Relaxed surfaces of NaNbN2 (P21/c)

Miller indices refer to the conventional cell with roughly a = 5.9 Å, b = 6.3 Å, c = 5.5 Å, beta = 107.6°. A slab's termination, or an adsorbate's site, needn't be the most stable one. Unless it was free, the lattice is the bulk crystal's, which may come from another functional.

A (100) slab (16 N, 8 Na and 8 Nb atoms), relaxed in r2SCAN:
32
Lattice="5.5064 0 0 0 6.3479 0 0 0 25.9752" pbc="T T F"
Na 4.178 3.9 7.659
Na 1.425 5.622 7.659
N 2.216 0.85 9.019
N 4.969 2.324 9.019
N 2.348 4.034 9.104
N 5.101 5.488 9.104
Nb 0.313 0.986 9.986
Nb 3.066 2.188 9.986
Nb 0.627 4.121 10.326
Nb 3.38 5.401 10.326
N 4.126 0.835 11.183
N 1.373 2.339 11.183
N 4.253 4.084 11.357
N 1.5 5.437 11.357
Na 2.307 0.759 12.91
Na 5.06 2.415 12.91
Na 2.42 3.933 13.065
Na 5.173 5.589 13.065
N 0.474 0.91 14.618
N 3.227 2.264 14.618
N 0.601 4.009 14.792
N 3.354 5.513 14.792
Nb 4.099 0.947 15.65
Nb 1.346 2.227 15.65
Nb 4.414 4.16 15.989
Nb 1.66 5.362 15.989
N 2.378 0.86 16.871
N 5.132 2.314 16.871
N 2.511 4.024 16.956
N 5.264 5.498 16.956
Na 0.548 0.726 18.316
Na 3.302 2.448 18.316

A (100) slab with H added as an adsorbate (1 H, 16 N, 8 Na and 8 Nb atoms, net moment 0.9 μB), relaxed in r2SCAN with the first 22 atoms held:
33
Lattice="5.5064 0 0 0 6.3479 0 0 0 25.9752" pbc="T T F"
Na 4.178 3.9 6.409
Na 1.425 5.622 6.409
N 2.216 0.85 7.769
N 4.969 2.324 7.769
N 2.348 4.034 7.854
N 5.101 5.488 7.854
Nb 0.313 0.986 8.736
Nb 3.066 2.188 8.736
Nb 0.627 4.121 9.076
Nb 3.38 5.401 9.076
N 4.126 0.835 9.933
N 1.373 2.339 9.933
N 4.253 4.084 10.107
N 1.5 5.437 10.107
Na 2.307 0.759 11.66
Na 5.06 2.415 11.66
Na 2.42 3.933 11.815
Na 5.173 5.589 11.815
N 0.474 0.91 13.368
N 3.227 2.264 13.368
N 0.601 4.009 13.542
N 3.354 5.513 13.542
Nb 4.079 0.958 14.441
Nb 1.326 2.201 14.419
Nb 4.362 4.067 14.594
Nb 1.683 5.363 14.75
N 2.361 0.841 15.606
N 5.102 2.318 15.592
N 2.537 4.025 15.699
N 5.224 5.483 15.775
H 4.959 5.252 16.733
Na 0.619 0.837 17.217
Na 3.327 2.494 17.214

A (100) slab (16 N, 8 Na and 8 Nb atoms), relaxed in HSE06+D4 with the first 22 atoms held:
32
Lattice="5.5064 0 0 0 6.3479 0 0 0 25.9752" pbc="T T F"
Na 4.178 3.9 6.409
Na 1.425 5.622 6.409
N 2.216 0.85 7.769
N 4.969 2.324 7.769
N 2.348 4.034 7.854
N 5.101 5.488 7.854
Nb 0.313 0.986 8.736
Nb 3.066 2.188 8.736
Nb 0.627 4.121 9.076
Nb 3.38 5.401 9.076
N 4.126 0.835 9.933
N 1.373 2.339 9.933
N 4.253 4.084 10.107
N 1.5 5.437 10.107
Na 2.307 0.759 11.66
Na 5.06 2.415 11.66
Na 2.42 3.933 11.815
Na 5.173 5.589 11.815
N 0.474 0.91 13.368
N 3.227 2.264 13.368
N 0.601 4.009 13.542
N 3.354 5.513 13.542
Nb 4.079 0.961 14.386
Nb 1.326 2.213 14.386
Nb 4.427 4.174 14.715
Nb 1.674 5.348 14.715
N 2.375 0.859 15.586
N 5.128 2.315 15.586
N 2.519 4.033 15.68
N 5.272 5.489 15.68
Na 0.547 0.722 17.023
Na 3.3 2.452 17.023

A (100) slab with H added as an adsorbate (1 H, 16 N, 8 Na and 8 Nb atoms), relaxed in HSE06+D4 with the first 22 atoms held:
33
Lattice="5.5064 0 0 0 6.3479 0 0 0 25.9752" pbc="T T F"
Na 4.178 3.9 6.409
Na 1.425 5.622 6.409
N 2.216 0.85 7.769
N 4.969 2.324 7.769
N 2.348 4.034 7.854
N 5.101 5.488 7.854
Nb 0.313 0.986 8.736
Nb 3.066 2.188 8.736
Nb 0.627 4.121 9.076
Nb 3.38 5.401 9.076
N 4.126 0.835 9.933
N 1.373 2.339 9.933
N 4.253 4.084 10.107
N 1.5 5.437 10.107
Na 2.307 0.759 11.66
Na 5.06 2.415 11.66
Na 2.42 3.933 11.815
Na 5.173 5.589 11.815
N 0.474 0.91 13.368
N 3.227 2.264 13.368
N 0.601 4.009 13.542
N 3.354 5.513 13.542
Nb 4.065 0.973 14.43
Nb 1.31 2.185 14.4
Nb 4.371 4.079 14.572
Nb 1.696 5.35 14.731
N 2.359 0.837 15.566
N 5.1 2.316 15.552
N 2.557 4.036 15.669
N 5.239 5.471 15.74
H 4.985 5.252 16.701
Na 0.63 0.852 17.211
Na 3.329 2.522 17.214
